Relaxed structures: amorphous Hf57La31Ba12 oxide

A learned potential made each cell by melting and quenching, and DFT then relaxed it at 0 K.

A cell of the glass, with its volume free (Ba4Hf21La12O64), relaxed in r2SCAN+rVV10:
101
Lattice="11.5804 0 0 0 11.5804 0 0 0 11.5804" pbc="T T T"
La 0.576 4.844 0.033
O 1.015 0.052 0.137
O 2.958 6.527 0.233
O 0.266 7.393 0.241
O 7.329 4.01 0.27
O 9.957 4.656 0.345
Hf 5.818 10.235 0.515
Ba 4.828 4.827 0.712
O 8.73 7.082 0.797
O 4.135 11.379 0.849
O 7.79 9.632 0.933
Hf 10.323 8.513 1.132
Hf 2.014 8.008 1.169
Hf 11.242 0.986 1.287
Hf 7.114 2.157 1.332
O 0.613 2.824 1.286
O 5.157 2.422 1.397
O 10.289 10.644 1.449
Hf 8.451 5.163 1.494
O 5.496 8.91 2.016
O 6.534 0.253 2.079
O 9.18 1.674 2.183
O 6.698 6.171 2.185
Hf 7.389 8.066 2.16
O 0.392 8.415 2.522
Hf 4.547 0.928 2.67
O 7.43 3.556 2.84
O 1.136 5.093 2.837
O 3.07 8.258 2.875
O 9.311 8.292 2.935
O 0.385 0.982 3.171
Hf 1.121 3.026 3.22
O 9.468 4.979 3.227
O 2.943 2.051 3.314
La 8.628 10.956 3.261
O 4.208 4.535 3.788
O 4.022 10.893 3.826
Hf 9.094 2.898 3.864
O 7.061 9.075 3.907
Hf 4.841 9.05 3.959
Ba 1.467 10.29 4.009
La 10.847 6.627 4.068
O 5.374 1.797 4.331
La 2.727 6.296 4.332
O 11.017 3.145 4.434
La 6.318 5.214 4.376
O 5.055 7.09 4.542
O 8.517 1.252 4.891
Hf 3.834 2.958 5.048
O 1.862 3.555 5.221
O 9.205 9.981 5.302
O 3.313 8.698 5.547
O 8.167 3.911 5.562
O 8.897 6.851 5.647
O 0.851 6.511 5.724
Hf 7.857 8.623 5.892
O 5.868 9.231 5.992
O 5.347 3.944 6.213
La 6.697 1.992 6.301
Hf 0.155 3.058 6.362
Hf 4.713 7.658 6.656
O 3.803 1.8 6.75
O 3.705 5.931 6.841
O 11.081 1.35 6.92
Hf 8.702 5.26 6.857
O 6.49 6.489 6.914
O 10.561 4.579 7.041
Ba 3.978 10.827 7.168
La 9.247 11.391 7.194
O 6.449 0.121 7.521
O 8.316 9.13 7.718
O 1.583 2.938 7.817
La 1.604 5.515 7.819
Hf 5.451 4.898 8.13
O 4.304 8.537 8.391
O 7.68 4.816 8.506
O 8.338 1.545 8.593
Hf 3.483 2.443 8.678
O 5.65 2.851 8.704
O 3.58 4.391 8.942
O 10.618 10.958 9.005
O 1.94 10.961 9.097
O 1.891 7.241 9.222
La 0.284 1.437 9.339
Hf 6.422 0.941 9.351
O 4.397 0.629 9.525
O 11.371 3.894 9.735
O 5.246 6.222 9.712
La 0.512 9.157 9.683
Ba 7.407 7.905 9.757
La 8.995 3.385 10.122
Hf 3.795 7.613 10.097
O 2.396 1.934 10.335
O 6.736 10.731 10.303
O 10.01 8.964 10.765
La 9.054 11.075 10.81
Hf 2.816 11.547 10.817
O 5.204 8.665 11.039
O 7.453 1.528 11.069
O 10.265 1.496 11.117
O 2.488 9.246 11.244

A cell of the glass, with its volume free (Ba5Hf21La10O62), relaxed in r2SCAN+rVV10:
98
Lattice="11.3363 0 0 0 11.3363 0 0 0 11.3363" pbc="T T T"
Hf 3.713 5.921 0.01
O 7.644 4.158 0.365
O 1.49 2.514 0.509
O 4.043 8.083 0.793
O 10.043 0.153 0.867
O 5.337 1.626 0.904
O 10.775 4.964 1.033
O 1.205 9.773 1.042
Hf 6.093 7.695 1.144
La 9.584 2.896 1.247
O 2.308 5.194 1.343
Hf 6.101 3.417 1.613
O 6.534 9.604 1.612
O 5.15 5.969 1.777
O 7.615 1.998 2.023
O 10.606 8.076 1.961
Hf 10.702 10.037 2.096
Ba 4.189 10.801 2.1
La 1.576 7.548 2.434
O 7.276 7.295 2.72
O 4.373 3.538 2.947
Hf 2.715 4.708 3.233
Ba 9.402 5.99 3.201
O 6.922 4.304 3.307
O 9.021 10.08 3.317
O 9.752 3.325 3.548
Hf 7.066 9.418 3.663
O 0.905 5.748 3.777
Hf 5.858 5.962 3.839
O 2.862 0.403 3.896
O 0.209 10.287 3.887
O 3.607 6.34 4.045
O 2.732 8.939 3.956
O 6.239 11.118 4.091
O 1.894 3.218 4.187
O 5.567 8.1 4.319
La 7.749 1.972 4.37
La 3.824 2.147 4.966
Hf 1.904 10.507 5.09
La 11.267 3.909 5.171
Hf 9.895 10.287 5.226
O 9.603 0.93 5.332
O 7.81 5.969 5.286
Hf 3.877 8.001 5.442
O 8.039 9.178 5.515
O 5.24 5.133 5.576
O 5.842 2.769 6.162
O 10.806 8.743 6.261
O 0.367 11.185 6.397
O 2.782 0.595 6.463
Hf 6.941 4.65 6.528
O 2.556 9.194 6.512
O 7.381 0.765 6.583
O 8.438 3.241 6.817
O 5.213 9.158 6.756
O 2.188 3.281 6.858
O 10.559 5.465 6.976
O 3.858 6.823 7.146
La 8.894 7.312 7.147
Hf 6.993 10.162 7.11
O 10.876 2.681 7.315
Hf 9.301 1.281 7.439
Hf 1.255 1.573 7.434
O 9.151 10.495 7.377
O 6.721 6.263 7.754
La 3.928 4.412 7.923
Hf 6.385 1.918 7.987
Hf 11.06 9.88 8.024
Ba 1.332 7.009 8.057
Hf 5.387 7.694 8.324
O 7.205 8.714 8.445
La 3.705 10.838 8.359
O 6.28 3.935 8.521
O 4.48 2.08 8.631
Hf 10.163 4.23 8.587
O 6.013 11.255 8.577
O 10.846 0.478 8.724
O 10.302 8.261 8.861
O 2.064 1.323 9.136
O 8.146 1.703 9.052
O 8.648 5.28 9.263
O 1.363 9.696 9.284
O 4.047 8.763 9.426
O 0.1 5.408 9.547
O 4.907 6.181 9.688
O 2.712 4.552 10.066
Hf 6.784 5.124 10.119
O 10.769 3.036 10.254
La 0.612 0.602 10.806
La 3.659 2.243 10.841
Hf 2.592 9.076 10.846
O 1.977 7.123 10.915
O 3.258 11.03 10.925
O 7.105 7.007 10.965
Ba 9.806 7.028 10.974
Hf 0.861 4.326 11.12
Ba 7.365 0.202 11.254
O 5.092 4.208 11.258

A cell of the glass, with its volume free (Ba4Hf21La12O64), relaxed in r2SCAN+rVV10:
101
Lattice="11.4768 0 0 0 11.4768 0 0 0 11.4768" pbc="T T T"
Hf 0.502 1.784 0.001
O 10.9 7.219 0.094
Hf 7.358 4.085 0.167
O 7.562 8.003 0.301
O 0.594 11.293 0.292
Hf 1.522 6.822 0.416
O 0.586 4.955 0.63
La 5.382 7.125 0.583
La 4.124 2.532 0.752
O 8.872 5.555 0.776
O 10.194 1.728 0.97
La 6.38 11.24 1.103
Hf 9.277 7.712 1.207
O 5.731 4.785 1.469
O 4.641 9.453 1.526
O 9.852 9.591 1.468
O 1.584 2.224 1.61
O 7.987 3.239 1.922
O 1.529 8.291 1.865
O 2.778 5.987 2.07
O 4.748 0.946 2.253
O 7.016 9.571 2.6
La 0.223 10.355 2.727
O 8.182 0.383 2.778
Hf 9.371 2.01 2.76
La 1.159 4.063 2.854
O 5.36 7.172 3.027
O 9.326 7.186 3.134
O 3.787 3.276 3.181
Hf 4.585 5.12 3.227
La 8.115 5.062 3.328
O 10.331 3.785 3.355
Hf 5.164 9.181 3.407
Hf 2.128 7.312 3.579
O 10.842 0.978 3.894
O 1.903 11.274 4.007
O 0.519 6.166 4.145
Hf 8.087 10.315 4.091
Hf 4.394 1.45 4.239
O 3.52 8.506 4.398
O 6.09 5.07 4.507
O 0.789 8.637 4.542
O 9.799 9.486 4.581
O 8.456 2.818 4.693
O 3.328 5.903 4.654
O 4.855 10.926 4.734
Hf 10.523 7.515 4.776
O 6.651 9.005 5.022
Hf 1.017 1.172 5.142
O 0.692 3.241 5.231
O 9.456 5.549 5.325
O 5.788 2.17 5.389
O 2.936 1.714 5.537
Hf 10.217 3.581 5.491
O 7.658 0.084 5.682
La 5.474 6.956 5.791
La 2.471 9.795 6.003
Hf 7.511 2.084 6.342
Ba 1.623 5.422 6.592
Hf 6.003 10.354 6.589
O 0.927 0.035 6.723
O 9.832 1.979 6.71
O 10.28 7.481 6.8
O 4.596 8.95 7.069
Ba 9.803 10.835 7.234
O 7.793 4.031 7.278
Hf 9.08 5.864 7.373
O 10.478 4.33 7.504
O 1.786 8.133 7.497
O 4.624 5.727 7.618
O 7.196 6.564 7.576
O 7.492 9.664 7.619
O 5.456 0.327 7.842
Ba 3.191 1.647 8.119
O 2.431 3.98 8.302
O 8.016 1.564 8.408
Hf 6.159 4.757 8.417
Hf 9.784 2.66 8.727
O 5.503 2.935 8.733
La 3.562 7.459 8.893
La 11.417 8.039 9.03
O 9.458 6.436 9.294
La 7.48 8.355 9.398
Hf 6.275 1.138 9.536
O 10.677 1.077 9.55
O 9.692 9.448 9.53
O 0.609 5.912 9.624
Hf 1.808 4.33 10.054
O 11.32 3.462 10.151
O 8.802 3.827 10.165
O 5.15 8.387 10.162
O 6.378 5.401 10.292
O 1.919 8.226 10.486
O 7.337 11.118 10.485
O 2.304 2.403 10.589
O 4.638 0.645 10.698
Hf 10.335 5.241 10.771
O 3.073 5.744 10.848
La 9.637 11.069 11.087
O 6.495 2.337 11.286
Ba 2.95 10.339 11.424

A cell of the glass, with its volume free (Ba5Hf21La12O65), relaxed in r2SCAN+rVV10:
103
Lattice="11.5007 0 0 0 11.5007 0 0 0 11.5007" pbc="T T T"
Hf 4.044 5.693 0.289
O 4.792 9.415 0.315
Hf 5.283 11.373 0.332
La 8.727 9.851 0.441
O 4.828 1.986 0.498
La 0.427 7.874 0.514
O 9.637 6.478 0.706
O 0.795 10.115 0.824
Hf 7.567 6.791 1.066
O 5.764 5.978 1.226
O 2.687 6.802 1.164
O 7.079 0.155 1.325
O 9.762 3.764 1.396
O 0.472 4.854 1.461
Hf 0.254 2.79 1.603
O 1.658 1.244 1.734
O 10.495 1.195 1.7
O 3.586 4.349 1.804
O 7.343 8.525 1.871
O 10.235 8.899 2.115
La 3.779 2.13 2.544
O 4.745 11.329 2.455
Hf 10.264 5.632 2.616
Ba 4.291 8.551 2.66
Hf 2.058 5.357 2.844
O 8.239 5.889 2.834
O 0.57 6.853 2.836
La 11.293 10.861 2.927
O 1.555 3.295 3.243
Ba 8.818 2.375 3.343
O 8.635 10.897 3.437
Hf 6.664 11.384 3.482
O 6.21 1.88 3.716
Ba 5.856 5.036 3.81
O 1.617 9.441 3.758
O 3.544 6.349 3.89
La 8.468 8.436 3.957
O 10.421 4.208 4.077
O 6.192 7.421 4.165
O 10.176 6.838 4.44
Hf 0.401 8.064 4.513
O 10.932 1.523 4.687
O 5.998 9.935 4.799
O 1.554 5.189 4.924
O 10.623 9.52 4.985
Ba 3.358 11.008 5.044
Hf 0.511 3.26 5.087
O 4.506 3.135 5.197
O 7.415 0.554 5.441
Hf 3.081 6.326 5.846
Hf 6.295 2.164 5.867
O 7.512 3.811 6.05
Hf 5.901 8.067 5.981
O 3.806 8.497 5.975
La 9.613 11.407 5.951
La 9.286 5.398 6.055
O 1.797 2.148 6.224
O 1.398 7.588 6.188
O 7.924 7.578 6.232
O 5.088 6.189 6.432
O 4.834 1.038 6.807
O 11.289 3.998 6.847
Hf 3.539 2.782 6.934
O 2.992 4.713 7.24
O 2.535 10.824 7.305
O 7.374 1.769 7.733
Hf 2.574 8.865 7.683
O 10.812 0.49 7.75
O 9.031 10.104 8.006
O 5.255 3.515 8.062
La 0.773 6.115 8.127
O 9.983 6.172 8.126
O 3.155 6.961 8.098
O 6.177 8.733 8.077
La 6.646 11.152 8.081
Hf 4.749 5.59 8.447
La 0.315 2.23 8.471
Hf 7.473 3.661 8.461
O 6.843 5.601 8.53
O 0.746 8.837 8.534
La 8.454 7.806 8.625
O 2.995 2.096 8.862
Hf 3.162 0.029 9.14
Hf 10.84 10.306 9.07
O 9.346 3.416 9.176
O 3.847 9.563 9.166
O 1.144 0.038 9.465
O 5.102 0.652 9.7
Hf 4.793 2.645 10.092
Hf 5.517 8.672 10.128
O 6.72 3.163 10.249
O 3.886 4.452 10.187
O 4.77 6.806 10.174
O 0.644 6.111 10.322
O 10.082 8.817 10.287
O 6.764 10.416 10.4
O 10.395 11.449 10.678
La 10.414 4.805 10.787
O 7.327 7.74 10.77
O 0.36 2.517 11.092
O 3.049 0.075 11.179
Ba 8.694 1.762 11.256
Hf 1.027 0.34 11.484

A cell of the glass, with its volume free (Ba4Hf21La12O64), relaxed in r2SCAN+rVV10:
101
Lattice="11.4047 0 0 0 11.4047 0 0 0 11.4047" pbc="T T T"
Hf 8.806 11.044 0.09
O 2.8 2.99 0.318
O 5.361 8.902 0.32
O 6.253 3.42 0.428
O 11.384 2.576 0.528
La 1.226 4.685 0.538
O 5.019 0.8 0.609
O 8.178 9.241 0.587
O 2.23 9.077 0.728
O 10.777 11.222 0.833
O 10.459 6.644 1.42
Hf 0.604 8.056 1.411
La 7.709 4.881 1.583
La 3.965 7.438 1.642
Hf 10.353 1.663 1.861
La 4.445 2.909 1.948
O 1.754 6.549 2.072
O 8.498 0.495 2.207
La 6.256 10.256 2.29
La 1.981 11.03 2.27
O 4.274 5.279 2.459
O 9.166 3.151 2.61
O 0.452 9.258 2.882
O 1.237 4.108 3.032
O 3.915 9.859 3.006
O 0.153 1.071 3.262
O 6.559 3.572 3.287
O 3.012 1.349 3.441
O 5.907 0.946 3.55
Hf 7.693 1.931 3.488
O 5.608 7.989 3.563
O 7.905 9.471 3.566
Hf 2.699 5.262 3.726
O 7.747 6.163 3.678
Ba 10.368 5.829 4.154
O 3.037 7.239 4.272
Ba 10.088 10.415 4.333
O 3.834 3.626 4.429
Hf 7.413 7.923 4.636
La 1.269 2.437 4.804
Hf 4.239 9.03 4.813
Hf 4.411 1.465 4.914
O 8.626 1.527 5.136
La 5.916 4.848 5.204
O 9.426 7.951 5.394
O 4.218 11.03 5.609
O 10.926 3.692 5.705
O 1.922 5.238 5.673
O 6.088 9.226 5.801
O 2.429 9.127 5.953
O 7.867 4.278 6.134
O 5.679 2.379 6.207
O 0.327 0.422 6.282
Hf 2.352 7.154 6.274
O 3.049 1.929 6.517
Hf 9.251 2.987 6.463
O 4.398 7.229 6.476
O 7.366 7.147 6.726
O 9.011 10.312 6.788
O 0.411 7.089 7.085
La 2.478 11.045 7.292
Ba 6.825 0.074 7.378
Hf 9.167 8.355 7.361
Hf 5.748 8.214 7.593
O 5.131 4.71 7.737
Hf 10.463 11.35 7.739
La 0.608 4.756 7.787
O 9.191 1.511 7.881
Hf 4.51 2.767 7.885
O 9.827 4.092 8.119
O 10.964 9.39 8.143
O 2.477 6.778 8.392
O 4.769 9.802 8.379
O 7.521 8.896 8.638
Ba 7.521 5.195 8.696
O 9.741 7.155 8.909
O 0.694 0.684 9.043
O 6.151 2.281 9.015
O 3.137 3.803 9.022
Hf 0.647 7.858 9.003
O 3.644 1.12 9.071
Hf 3.929 5.743 9.262
O 5.534 7.085 9.336
O 1.867 9.514 9.373
O 0.748 3.397 9.619
O 9.892 11.113 9.831
La 10.006 2.649 9.939
Hf 2.155 2.059 10.113
O 0.393 6.163 10.157
La 3.948 10.391 10.496
Hf 0.436 10.601 10.493
O 6.944 11.008 10.489
Hf 6.95 8.532 10.571
Hf 6.424 1.651 10.872
Hf 9.832 6.607 10.893
O 11.153 8.608 10.91
O 9.363 4.694 11.033
O 3.418 5.94 11.107
O 7.755 6.781 11.092
O 1.992 0.287 11.277
O 8.407 1.671 11.369

A cell of the glass, with its volume free (Ba5Hf21La10O62), relaxed in r2SCAN+rVV10:
98
Lattice="11.3963 0 0 0 11.3963 0 0 0 11.3963" pbc="T T T"
O 6.824 4.091 0.192
O 4.794 5.994 0.22
Hf 5.258 7.981 0.265
O 9.951 9.558 0.335
O 4.663 2.007 0.494
Hf 2.221 2.107 0.878
Hf 4.818 4.008 0.883
O 2.799 4.133 0.971
O 2.156 0.085 1.098
Hf 11.145 8.006 1.247
O 3.702 8.727 1.297
Hf 9.268 11.292 1.266
O 0.393 2.477 1.525
O 6.951 7.71 1.547
O 1.418 6.85 1.564
O 8.766 2.037 1.66
Ba 5.117 11.126 1.988
Ba 8.039 5.355 2.133
O 7.863 10.485 2.277
O 0.749 9.213 2.514
O 9.601 7.885 2.591
O 3.157 1.923 2.691
O 5.349 4.163 2.832
O 10.336 0.316 2.944
Hf 10.401 2.386 3.087
Ba 1.344 4.814 3.127
Hf 2.541 8.049 3.064
O 10.085 4.434 3.305
Hf 7.631 8.504 3.397
La 1.526 0.101 3.519
Hf 4.402 2.772 3.978
O 6.024 9.56 3.963
O 3.104 9.783 3.989
O 5.797 1.169 4.093
O 4.11 7.291 4.122
O 0.689 2.166 4.247
O 7.278 6.766 4.236
La 8.103 0.321 4.537
O 1.354 7.211 4.455
La 10.868 8.608 4.734
O 9.305 2.428 4.873
O 3.118 4.06 4.877
O 8.648 9.447 4.89
Hf 4.59 9.006 5.247
Hf 9.779 4.595 5.333
O 3.304 1.39 5.376
La 5.626 5.557 5.392
O 0.318 10.719 5.433
O 0.374 4.291 5.519
O 5.556 3.235 5.705
O 10.178 6.523 5.678
Hf 1.809 2.816 5.915
O 7.921 4.747 6.104
Hf 5.379 1.268 6.175
O 4.972 10.675 6.438
O 5.584 7.804 6.551
O 7.272 0.915 6.669
O 3.132 8.777 6.903
La 0.873 5.974 7.002
Ba 8.204 7.384 7.106
O 1.18 1.245 7.219
O 10.359 9.3 7.345
Hf 11.072 11.211 7.252
La 2.955 11.091 7.538
La 8.196 2.938 7.637
O 1.758 3.838 7.637
O 4.346 1.69 7.832
O 10.245 4.366 7.78
O 9.873 1.207 7.925
O 5.306 5.821 8.1
Hf 4.145 7.517 8.107
O 2.541 6.5 8.541
O 10.629 6.952 8.654
O 0.674 10.457 8.949
La 0.344 2.683 9.039
Ba 6.858 10.848 9.009
O 7.934 5.058 9.054
Hf 10.696 8.838 9.306
O 8.694 8.977 9.452
O 6.608 2.087 9.611
Hf 9.894 5.34 9.674
O 4.06 11.27 9.734
Hf 4.41 1.974 9.794
Hf 6.13 5.311 9.824
O 4.152 8.317 9.933
O 4.524 3.995 10.1
O 9.471 3.264 10.216
O 0.349 4.802 10.234
O 2.346 2.039 10.252
O 6.78 7.154 10.33
La 2.243 5.926 10.787
O 0.707 8.26 10.762
O 8.428 0.47 10.942
La 2.422 9.991 10.878
Hf 7.991 2.42 11.121
O 9.565 6.764 11.318
Hf 8.152 8.359 11.297
O 6.462 9.589 11.277
